Relaxed surfaces of TiVC2 (R-3m)

Miller indices refer to the conventional cell with roughly a = 3.0 Å, c = 14.7 Å. A slab's termination, or an adsorbate's site, needn't be the most stable one. Unless it was free, the lattice is the bulk crystal's, which may come from another functional.

A (10-14) slab (10 C, 5 Ti and 5 V atoms), relaxed in RPBE:
20
Lattice="3.0119 0 0 0 6.0361 0 0 0 23.2798" pbc="T T F"
C 0 3.09 7.336
Ti 1.506 1.522 7.449
C 0 6.007 7.353
V 1.506 4.551 7.55
C 1.506 1.487 9.513
C 1.506 4.57 9.47
V 0 0.043 9.569
Ti 0 3.002 9.563
C 0 0.036 11.607
V 1.506 1.515 11.64
Ti 1.506 4.533 11.64
C 0 2.994 11.673
Ti 0 0.028 13.716
V 0 2.987 13.711
C 1.506 1.543 13.767
C 1.506 4.497 13.81
V 1.506 4.515 15.73
Ti 1.506 1.509 15.83
C 0 3.059 15.927
C 0 5.977 15.944

A (10-14) slab with H added as an adsorbate (20 C, 1 H, 10 Ti and 10 V atoms), relaxed in RPBE with the first 24 atoms held:
41
Lattice="6.0238 0 0 0 6.0361 0 0 0 23.2798" pbc="T T F"
C 0 3.09 6.086
C 3.012 3.09 6.086
C 0 6.007 6.103
C 3.012 6.007 6.103
Ti 1.506 1.522 6.199
Ti 4.518 1.522 6.199
V 1.506 4.551 6.3
V 4.518 4.551 6.3
C 1.506 4.57 8.22
C 4.518 4.57 8.22
V 0 0.043 8.319
V 3.012 0.043 8.319
C 1.506 1.487 8.263
C 4.518 1.487 8.263
Ti 0 3.002 8.313
Ti 3.012 3.002 8.313
C 0 0.036 10.357
C 3.012 0.036 10.357
V 1.506 1.515 10.39
V 4.518 1.515 10.39
C 0 2.994 10.423
C 3.012 2.994 10.423
Ti 1.506 4.533 10.39
Ti 4.518 4.533 10.39
Ti 0 0.021 12.459
Ti 3.012 0.035 12.462
C 1.501 1.54 12.518
C 4.523 1.54 12.518
V 0 2.985 12.457
V 3.012 2.999 12.458
C 1.504 4.501 12.559
C 4.52 4.501 12.559
V 1.545 4.484 14.468
V 4.479 4.484 14.468
Ti 1.524 1.535 14.565
Ti 4.5 1.535 14.565
C 0 3.056 14.676
C 3.012 3.06 14.709
C 3.012 5.966 14.688
C 0 5.986 14.839
H 0 0.059 15.96
